Relaxed structures from a DFT study of an O vacancy in a stack of orthorhombic Hf0.5Zr0.5O2 between TiN(111) electrodes

They can include metastable forms and reference structures, such as a clean host or a free molecule. Learned potentials proposed many of the starting structures, and made any amorphous part.

A periodic cell (Hf36N60O143Ti80Zr36, net moment 2 μB), relaxed in r2SCAN:
355
Lattice="15.1531 0 0 0 10.5307 0 -2.4378 1.1262 24.9902" pbc="T T T"
Ti 1.112 2.75 0.04
Ti 4.093 2.843 0.024
Ti 10.171 2.759 0.015
Ti 1.113 8.023 0.04
Ti 4.111 8.109 0.016
Ti 2.681 0.168 0.081
Ti 2.67 5.427 0.072
N 7.192 1.082 1.047
N 10.231 6.291 0.997
N 1.127 1.018 1.142
N 10.265 1.015 1.084
N 13.27 1.046 1.093
N 4.166 1.078 1.126
N 2.613 3.67 1.143
N 5.658 3.717 1.073
N 8.703 3.692 1.058
N 11.738 3.658 1.062
N 14.755 3.662 1.099
N 1.128 6.286 1.14
N 4.157 6.337 1.122
N 7.185 6.341 1.062
N 13.254 6.291 1.07
N 2.617 8.938 1.147
N 8.705 8.937 1.064
N 11.758 8.912 1.093
N 14.769 8.933 1.124
N 5.667 8.978 1.095
Ti 10.227 4.574 2.239
Ti 8.703 7.183 2.226
Ti 2.633 1.942 2.34
Ti 8.697 1.926 2.267
Ti 11.753 1.924 2.271
Ti 14.76 1.91 2.322
Ti 5.668 1.951 2.271
Ti 1.133 4.549 2.329
Ti 13.259 4.531 2.274
Ti 4.155 4.57 2.325
Ti 7.195 4.552 2.253
Ti 2.633 7.203 2.341
Ti 5.672 7.221 2.263
Ti 11.749 7.187 2.259
Ti 14.759 7.168 2.32
Ti 1.118 9.821 2.332
Ti 4.169 9.836 2.324
Ti 7.194 9.826 2.26
Ti 10.229 9.83 2.298
Ti 13.261 9.796 2.294
N 5.677 0.196 3.515
N 8.718 0.178 3.502
N 11.745 0.164 3.53
N 7.195 2.812 3.498
N 10.229 2.8 3.506
N 13.252 2.796 3.54
N 8.718 5.436 3.481
N 11.74 5.425 3.502
N 5.675 5.452 3.512
N 7.204 8.074 3.497
N 10.232 8.056 3.501
N 13.245 8.057 3.543
N 2.634 0.167 3.573
N 14.76 0.169 3.568
N 1.121 2.799 3.578
N 4.152 2.807 3.559
N 2.636 5.429 3.574
N 14.761 5.426 3.555
N 1.117 8.064 3.575
N 4.154 8.067 3.553
Ti 7.208 1.026 4.72
Ti 8.722 3.686 4.712
Ti 7.196 6.305 4.704
Ti 10.231 6.327 4.73
Ti 8.72 8.951 4.715
Ti 1.133 1.04 4.845
Ti 4.147 1.044 4.795
Ti 13.224 1.022 4.8
Ti 10.229 1.063 4.752
Ti -0.396 3.682 4.783
Ti 2.657 3.696 4.832
Ti 5.67 3.677 4.76
Ti 11.729 3.676 4.775
Ti 1.139 6.303 4.832
Ti 4.147 6.3 4.803
Ti 13.225 6.287 4.776
Ti 5.682 8.949 4.752
Ti 11.726 8.939 4.791
Ti -0.398 8.95 4.79
Ti 2.655 8.952 4.823
N 5.719 1.942 5.944
N 8.713 1.92 5.93
N 10.229 4.528 5.93
N 7.209 4.576 5.877
N 5.7 7.201 5.939
N 8.723 7.177 5.91
N 10.21 9.804 5.936
N 7.2 9.863 5.902
N -0.412 1.92 6.006
N 2.66 1.894 6.023
N 11.738 1.946 5.964
N 4.183 4.543 6.007
N 1.127 4.563 6.007
N 13.207 4.581 5.988
N -0.422 7.18 5.984
N 2.648 7.162 6.001
N 11.734 7.202 5.957
N 1.11 9.826 6.008
N 4.18 9.816 5.961
N 13.188 9.85 6.005
Ti 7.238 2.874 7.024
Ti 5.757 5.422 7.019
Ti 8.716 5.394 7.032
Ti 7.241 8.123 6.986
Ti 5.667 10.733 7.022
Ti 10.233 2.744 7.115
Ti 4.231 2.789 7.146
Ti 13.274 2.862 7.097
Ti -0.443 5.418 7.109
Ti 11.662 5.491 7.069
Ti 10.232 8.007 7.116
Ti 1.089 8.077 7.129
Ti 4.216 8.096 7.102
Ti 13.26 8.119 7.084
Ti -0.477 10.687 7.128
Ti 8.714 10.679 7.051
Ti 11.63 10.768 7.103
Ti 1.119 2.821 7.151
Ti 2.677 5.377 7.191
Ti 2.694 10.607 7.195
O 7.254 6.381 8.135
O 5.853 8.995 8.145
O 5.853 3.699 8.227
O 1.232 1.114 8.353
O -0.536 3.536 8.434
O 8.719 3.627 8.425
O 10.077 6.23 8.39
O 1.141 6.392 8.362
O -0.576 8.766 8.437
O 8.722 8.811 8.434
O 4.261 0.965 8.48
O 9.952 1.021 8.485
Zr 2.599 7.554 9.537
Zr 2.688 2.267 9.557
Zr 10.428 4.496 9.575
Zr 0.743 4.73 9.596
Zr 10.429 9.757 9.568
Zr 0.684 10.009 9.574
Zr 8.078 1.881 9.735
Zr 13.111 1.714 9.829
Zr 13.088 7.041 9.831
Zr 4.866 9.688 9.78
Zr 4.995 4.522 9.893
Zr 7.896 7.17 9.892
O 6.641 0.612 10.61
O 6.647 5.736 10.596
O 6.643 3.162 10.74
O 11.731 3.203 10.694
O 6.592 8.51 10.748
O 11.697 8.466 10.705
O 11.691 0.564 10.815
O 11.69 5.836 10.801
O 1.759 0.73 11.011
O 1.417 3.299 10.992
O -0.823 5.57 11.026
O 1.3 8.562 11.008
O 9.157 0.536 11.072
O 4.033 2.982 11.133
O 9.193 3.175 11.118
O 9.128 5.83 11.071
O 1.77 6.006 11.052
O 3.947 8.208 11.085
O -0.829 10.813 11.076
O 9.162 8.409 11.159
O -1.096 2.818 11.413
O 13.991 8.057 11.479
O 4.335 10.738 11.554
O 4.431 5.485 11.778
Hf 7.744 9.765 11.947
Hf 5.515 1.808 11.995
Hf 10.557 1.864 12.034
Hf 12.897 4.419 12.019
Hf 7.689 4.527 11.962
Hf 10.555 7.112 12.05
Hf 2.681 9.681 12.133
Hf 12.881 9.685 12.054
Hf 0.481 1.806 12.211
Hf 2.72 4.489 12.216
Hf 0.463 7.074 12.244
Hf 5.074 7.281 12.533
O 6.885 0.691 13.239
O 6.755 6.003 13.243
O 11.89 0.634 13.309
O 6.442 3.306 13.262
O 11.503 3.275 13.276
O 11.879 5.889 13.295
O 11.498 8.536 13.289
O 6.518 8.62 13.314
O 1.443 3.138 13.482
O 1.695 5.75 13.532
O 1.445 8.432 13.508
O 1.802 11.023 13.507
O 3.992 8.961 13.711
O 9.515 1.385 13.782
O -1.271 3.961 13.836
O 8.816 4.03 13.759
O 9.493 6.621 13.781
O 8.86 9.278 13.754
O -0.604 1.278 13.912
O 4.502 1.37 13.877
O -0.641 6.538 13.935
O -1.269 9.241 13.873
O 3.758 3.962 13.966
Zr 12.881 2.2 14.61
Zr 7.832 2.266 14.557
Zr 10.497 4.842 14.588
Zr 5.453 4.861 14.57
Zr 7.817 7.503 14.574
Zr 12.874 7.479 14.621
Zr 10.492 10.117 14.59
Zr 5.49 10.153 14.564
Zr 2.829 2.15 14.745
Zr 2.861 7.325 14.722
Zr 0.344 4.764 14.794
Zr 0.395 10.043 14.761
O 6.85 0.846 15.844
O 11.872 0.854 15.897
O 6.478 3.487 15.862
O 11.513 3.474 15.865
O 6.894 6.079 15.879
O 11.864 6.113 15.881
O 11.502 8.75 15.876
O 6.476 8.764 15.872
O 1.742 0.856 16.016
O 1.42 3.463 16.043
O 1.721 6.095 16.035
O 1.401 8.753 16.062
O 8.873 2.821 16.337
O 4.38 5.452 16.318
O 4.393 10.707 16.294
O -1.226 2.819 16.38
O 9.502 5.424 16.383
O -1.251 8.067 16.415
O 3.816 8.103 16.424
O 8.864 8.081 16.35
O 9.48 10.706 16.373
O 3.825 2.813 16.456
O -0.658 5.444 16.505
O -0.647 10.71 16.488
Hf 5.496 1.89 17.105
Hf 10.502 1.895 17.137
Hf 7.828 4.521 17.136
Hf 5.481 7.156 17.052
Hf 10.506 7.165 17.129
Hf 7.823 9.789 17.139
Hf 2.78 4.537 17.225
Hf 12.833 4.516 17.169
Hf 2.787 9.793 17.219
Hf 12.844 9.785 17.169
Hf 0.399 1.889 17.263
Hf 0.403 7.165 17.269
O 6.489 3.222 18.407
O 11.489 3.263 18.434
O 6.811 5.868 18.432
O 11.845 5.896 18.44
O 6.47 8.492 18.418
O 11.489 8.524 18.437
O 6.806 11.135 18.436
O 1.726 5.807 18.537
O 1.726 11.077 18.521
O 11.837 11.156 18.454
O 1.422 3.181 18.595
O 1.428 8.445 18.605
O 4.407 6.597 18.738
O 4.412 1.321 18.765
O 9.454 1.377 18.877
O 3.819 3.946 18.918
O -1.279 3.976 18.907
O 8.824 3.988 18.934
O 9.457 6.628 18.865
O -1.276 9.247 18.912
O 3.817 9.217 18.919
O 8.821 9.26 18.897
O -0.643 1.344 19.007
O -0.637 6.612 19.018
Zr 7.821 2.219 19.744
Zr 12.851 2.243 19.722
Zr 5.438 4.867 19.661
Zr 10.466 4.891 19.698
Zr 7.813 7.468 19.696
Zr 12.849 7.513 19.72
Zr 5.426 10.131 19.683
Zr 10.457 10.144 19.709
Zr 2.866 2.154 19.77
Zr 0.36 4.807 19.797
Zr 2.886 7.412 19.771
Zr 0.369 10.07 19.791
O 1.683 0.952 21.041
O 6.416 3.543 20.993
O 11.398 3.54 21.063
O 4.18 5.784 21.097
O 6.75 6.144 21.097
O 1.69 6.215 21.058
O 11.864 6.171 21.058
O 6.412 8.782 21.06
O 11.425 8.816 21.063
O 4.168 11.042 21.122
O 6.723 11.421 21.1
O 11.886 11.442 21.083
O 1.395 3.592 21.243
O 1.385 8.856 21.248
O 8.903 8.194 21.33
O -1.272 2.978 21.403
O 3.857 3.088 21.42
O 9.388 5.612 21.383
O -1.266 8.241 21.405
O 3.854 8.342 21.422
O 9.406 10.906 21.366
O 8.828 2.918 21.478
O -0.734 5.524 21.491
O -0.72 10.79 21.491
Hf 7.879 9.795 22.118
Hf 0.268 1.94 22.174
Hf 5.321 2.001 22.216
Hf 7.857 4.609 22.169
Hf 2.837 4.737 22.224
Hf 0.26 7.193 22.186
Hf 5.335 7.229 22.215
Hf 2.82 9.966 22.215
Hf 10.473 2.005 22.263
Hf 12.775 4.641 22.279
Hf 10.449 7.253 22.268
Hf 12.797 9.893 22.265
O 12.218 3.037 23.626
O 11.091 5.649 23.586
O 4.619 5.679 23.602
O 12.245 8.31 23.632
O 10.994 10.94 23.618
O 4.757 11.059 23.642
O 6.365 3.052 23.651
O 1.643 5.745 23.672
O 1.642 11.027 23.659
O 7.789 10.996 23.767
O 0.218 3.05 23.853
O 0.23 8.327 23.856
Ti 10.799 3.92 24.919
Ti 4.745 4.01 24.913
Ti 9.333 6.501 24.917
Ti 6.211 6.576 24.92
Ti 12.361 6.567 24.95
Ti 10.86 9.196 24.936
Ti 4.7 9.28 24.914
Ti 9.353 1.203 24.988
Ti 3.227 1.297 24.98
Ti 6.326 1.273 24.985
Ti 12.344 1.294 24.963
Ti 3.241 6.592 24.963
Ti 7.812 9.211 24.985

A periodic cell (Hf36N60O143Ti80Zr36, net moment 1.1 μB), relaxed in r2SCAN:
355
Lattice="15.1531 0 0 0 10.5307 0 -2.4378 1.1262 24.9902" pbc="T T T"
Ti 11.775 0.082 -0.002
Ti 1.094 2.753 0.042
Ti 4.078 2.847 0.022
Ti 10.156 2.765 0.015
Ti 1.095 8.026 0.041
Ti 4.095 8.113 0.014
Ti 2.663 0.172 0.081
Ti 2.653 5.431 0.073
N 7.177 1.086 1.046
N 10.216 6.296 0.998
N 1.11 1.022 1.144
N 10.25 1.021 1.085
N 4.149 1.081 1.125
N 13.253 1.052 1.095
N 2.596 3.674 1.142
N 5.641 3.722 1.073
N 8.688 3.698 1.058
N 11.722 3.665 1.065
N 14.738 3.667 1.101
N 1.11 6.289 1.141
N 4.14 6.342 1.121
N 7.17 6.346 1.061
N 13.237 6.297 1.073
N 2.6 8.941 1.146
N 8.69 8.941 1.065
N 11.741 8.917 1.095
N 14.752 8.937 1.125
N 5.651 8.983 1.094
Ti 10.212 4.581 2.242
Ti 8.688 7.188 2.225
Ti 2.617 1.946 2.339
Ti 8.682 1.931 2.266
Ti 11.737 1.93 2.274
Ti 14.743 1.917 2.324
Ti 5.652 1.955 2.269
Ti 13.241 4.537 2.278
Ti 1.114 4.554 2.329
Ti 4.138 4.573 2.324
Ti 7.178 4.557 2.253
Ti 2.615 7.207 2.339
Ti 5.656 7.225 2.262
Ti 11.732 7.193 2.263
Ti 14.742 7.174 2.326
Ti 1.101 9.827 2.332
Ti 4.152 9.839 2.323
Ti 7.179 9.83 2.261
Ti 10.212 9.835 2.3
Ti 13.244 9.801 2.297
N 5.662 0.199 3.514
N 8.703 0.181 3.502
N 11.73 0.17 3.532
N 7.18 2.817 3.497
N 10.214 2.806 3.508
N 13.233 2.804 3.544
N 8.703 5.443 3.484
N 11.722 5.433 3.509
N 5.658 5.456 3.51
N 7.188 8.079 3.496
N 10.216 8.062 3.505
N 13.229 8.063 3.549
N 2.618 0.17 3.572
N 14.743 0.174 3.57
N 1.101 2.804 3.578
N 4.134 2.81 3.555
N 2.617 5.433 3.574
N 14.741 5.433 3.56
N 1.099 8.068 3.576
N 4.137 8.07 3.551
Ti 7.194 1.03 4.715
Ti 8.707 3.691 4.71
Ti 7.179 6.311 4.702
Ti 10.209 6.335 4.741
Ti 8.7 8.953 4.717
Ti 1.114 1.044 4.843
Ti 13.209 1.03 4.803
Ti 4.133 1.05 4.791
Ti 10.212 1.065 4.756
Ti -0.414 3.69 4.787
Ti 2.635 3.692 4.829
Ti 5.651 3.676 4.757
Ti 11.711 3.688 4.782
Ti 1.122 6.309 4.836
Ti 4.133 6.306 4.798
Ti 13.204 6.295 4.788
Ti 11.713 8.948 4.795
Ti -0.412 8.956 4.798
Ti 2.635 8.951 4.822
Ti 5.666 8.954 4.754
N 5.703 1.945 5.939
N 8.7 1.923 5.929
N 10.209 4.54 5.934
N 7.192 4.578 5.872
N 5.675 7.206 5.93
N 8.697 7.182 5.924
N 10.197 9.811 5.937
N 7.186 9.867 5.905
N -0.43 1.924 6.009
N 2.644 1.9 6.016
N 11.722 1.955 5.969
N 4.162 4.541 5.995
N 1.107 4.567 6.007
N 13.186 4.593 6.002
N -0.436 7.189 5.996
N 2.633 7.166 5.998
N 11.714 7.215 5.968
N 1.096 9.83 6.008
N 4.165 9.815 5.959
N 13.176 9.858 6.01
Ti 7.227 2.868 7.017
Ti 5.733 5.429 7.008
Ti 8.689 5.394 7.041
Ti 7.2 8.119 6.986
Ti 5.654 10.737 7.024
Ti 8.698 10.687 7.05
Ti 1.101 2.82 7.149
Ti 10.218 2.763 7.115
Ti 13.257 2.87 7.105
Ti -0.458 5.426 7.119
Ti 11.636 5.501 7.089
Ti 10.212 8.04 7.11
Ti 1.086 8.082 7.145
Ti 4.2 8.091 7.111
Ti 13.243 8.131 7.099
Ti -0.486 10.689 7.134
Ti 11.62 10.775 7.108
Ti 4.218 2.792 7.151
Ti 2.659 5.383 7.176
Ti 2.68 10.624 7.171
O 5.823 9.01 8.13
O 5.844 3.693 8.199
O 7.17 6.36 8.152
O 1.221 1.112 8.355
O -0.547 3.532 8.445
O 8.713 3.625 8.433
O 1.158 6.4 8.37
O -0.57 8.786 8.44
O 4.243 0.929 8.489
O 9.932 1.026 8.491
O 9.959 6.272 8.467
O 8.711 8.825 8.454
Zr 2.683 2.269 9.556
Zr 10.467 4.481 9.575
Zr 0.755 4.725 9.589
Zr 2.622 7.545 9.573
Zr 10.468 9.762 9.571
Zr 0.727 9.987 9.583
Zr 8.101 1.857 9.725
Zr 13.126 1.719 9.831
Zr 13.102 7.018 9.836
Zr 8.111 7.113 9.771
Zr 4.832 9.659 9.778
Zr 4.936 4.445 9.854
O 6.672 0.599 10.608
O 6.649 3.176 10.716
O 11.745 3.194 10.701
O 6.66 5.844 10.685
O 6.625 8.448 10.688
O 11.72 8.462 10.711
O 11.717 0.56 10.821
O 11.71 5.826 10.815
O 1.795 0.719 11.014
O 1.387 3.272 10.986
O -0.807 5.55 11.033
O 1.32 8.558 11.034
O 9.183 0.506 11.08
O 9.208 3.13 11.118
O 9.176 5.775 11.074
O 1.781 5.985 11.053
O -0.803 10.801 11.073
O 4.018 2.911 11.16
O 3.947 8.144 11.243
O 9.182 8.38 11.174
O -1.106 2.793 11.449
O 14.005 8.041 11.484
O 4.398 10.683 11.601
O 4.442 5.407 11.746
Hf 7.747 9.748 11.93
Hf 5.541 1.796 11.993
Hf 10.577 1.842 12.047
Hf 12.916 4.407 12.035
Hf 7.749 4.473 11.959
Hf 5.523 7.102 12.003
Hf 10.58 7.103 12.069
Hf 12.903 9.677 12.056
Hf 0.493 1.782 12.211
Hf 2.717 4.446 12.188
Hf 0.48 7.064 12.237
Hf 2.716 9.682 12.168
O 6.897 0.666 13.236
O 6.47 3.288 13.246
O 6.466 8.579 13.238
O 11.9 0.615 13.316
O 11.524 3.261 13.284
O 6.875 5.942 13.255
O 11.903 5.88 13.31
O 11.515 8.527 13.296
O 1.443 3.154 13.477
O 1.787 5.786 13.525
O 1.459 8.4 13.515
O 1.783 11.039 13.503
O 8.854 3.996 13.74
O 9.527 1.364 13.79
O 9.516 6.618 13.793
O 8.842 9.266 13.751
O -0.601 1.273 13.921
O 4.524 1.397 13.892
O -1.251 3.967 13.863
O -0.609 6.532 13.933
O 3.832 9.127 13.911
O -1.249 9.232 13.875
O 3.772 3.959 13.95
Zr 5.455 4.878 14.523
Zr 5.458 10.132 14.543
Zr 7.834 2.244 14.559
Zr 12.898 2.199 14.619
Zr 10.509 4.837 14.594
Zr 7.81 7.507 14.555
Zr 12.894 7.473 14.627
Zr 10.494 10.106 14.592
Zr 2.843 2.162 14.741
Zr 2.878 7.378 14.745
Zr 0.386 4.79 14.776
Zr 0.405 10.048 14.767
O 6.862 0.843 15.845
O 6.481 3.492 15.842
O 6.481 8.757 15.837
O 11.878 0.849 15.898
O 11.524 3.476 15.873
O 6.885 6.087 15.861
O 11.877 6.113 15.888
O 11.516 8.746 15.875
O 1.76 0.866 16.019
O 1.434 3.484 16.042
O 1.739 6.131 16.033
O 1.42 8.762 16.068
O 8.88 2.819 16.334
O 4.385 5.469 16.279
O 8.868 8.082 16.336
O 4.424 10.704 16.33
O -1.224 2.808 16.403
O 9.505 5.424 16.379
O -1.236 8.068 16.413
O 3.826 8.084 16.441
O 9.49 10.703 16.374
O 3.832 2.82 16.457
O -0.635 5.441 16.499
O -0.632 10.708 16.492
Hf 5.507 1.893 17.095
Hf 10.513 1.898 17.136
Hf 7.828 4.517 17.122
Hf 5.503 7.151 17.062
Hf 10.51 7.167 17.124
Hf 7.823 9.791 17.121
Hf 12.853 4.518 17.17
Hf 2.803 4.552 17.219
Hf 2.805 9.809 17.223
Hf 12.853 9.788 17.17
Hf 0.413 1.896 17.267
Hf 0.411 7.17 17.278
O 6.498 3.228 18.4
O 11.5 3.264 18.436
O 6.819 5.872 18.42
O 11.853 5.897 18.442
O 6.481 8.498 18.403
O 11.498 8.524 18.433
O 6.822 11.141 18.434
O 1.736 5.81 18.533
O 1.741 11.08 18.523
O 11.848 11.157 18.456
O 1.433 3.185 18.597
O 1.44 8.448 18.61
O 4.415 6.59 18.732
O 4.428 1.334 18.77
O 9.468 1.383 18.878
O -1.269 3.979 18.913
O 3.83 3.954 18.913
O 8.831 3.992 18.923
O 9.466 6.632 18.861
O -1.266 9.247 18.912
O 3.83 9.219 18.922
O 8.829 9.264 18.885
O -0.629 1.346 19.011
O -0.63 6.612 19.019
Zr 7.831 2.224 19.738
Zr 12.86 2.244 19.724
Zr 5.449 4.867 19.662
Zr 10.473 4.891 19.694
Zr 7.827 7.476 19.692
Zr 12.853 7.513 19.72
Zr 5.437 10.144 19.679
Zr 10.46 10.146 19.706
Zr 2.877 2.16 19.77
Zr 0.373 4.809 19.797
Zr 2.899 7.416 19.773
Zr 0.38 10.073 19.793
O 1.694 0.956 21.04
O 6.427 3.547 20.993
O 11.407 3.544 21.059
O 4.19 5.789 21.093
O 6.76 6.149 21.09
O 1.701 6.22 21.056
O 11.873 6.174 21.062
O 6.42 8.787 21.052
O 11.434 8.819 21.057
O 4.176 11.045 21.119
O 6.73 11.427 21.097
O 11.895 11.444 21.088
O 1.403 3.596 21.247
O 8.913 8.202 21.324
O 1.391 8.86 21.254
O -1.267 2.978 21.407
O 3.868 3.098 21.419
O 9.395 5.619 21.378
O -1.26 8.242 21.406
O 3.859 8.345 21.428
O 9.411 10.911 21.363
O 8.839 2.925 21.473
O -0.723 5.525 21.493
O -0.71 10.792 21.492
Hf 7.884 9.8 22.117
Hf 0.279 1.943 22.176
Hf 5.327 2.002 22.212
Hf 7.868 4.616 22.166
Hf 2.846 4.746 22.228
Hf 0.27 7.195 22.188
Hf 5.345 7.231 22.212
Hf 2.828 9.972 22.219
Hf 10.48 2.011 22.265
Hf 12.784 4.642 22.276
Hf 10.457 7.259 22.271
Hf 12.807 9.892 22.26
O 12.204 3.04 23.625
O 4.6 5.682 23.598
O 11.08 5.654 23.588
O 12.229 8.313 23.628
O 10.975 10.948 23.624
O 4.738 11.064 23.639
O 6.351 3.056 23.655
O 1.629 5.752 23.667
O 1.629 11.032 23.656
O 7.772 11 23.765
O 0.201 3.053 23.854
O 0.212 8.329 23.857
Ti 10.784 3.929 24.919
Ti 4.729 4.014 24.915
Ti 9.316 6.507 24.916
Ti 6.196 6.581 24.918
Ti 10.843 9.203 24.936
Ti 4.683 9.285 24.915
Ti 3.21 1.302 24.979
Ti 6.312 1.277 24.986
Ti 12.326 1.298 24.966
Ti 3.225 6.596 24.961
Ti 12.342 6.571 24.953
Ti 7.796 9.216 24.985
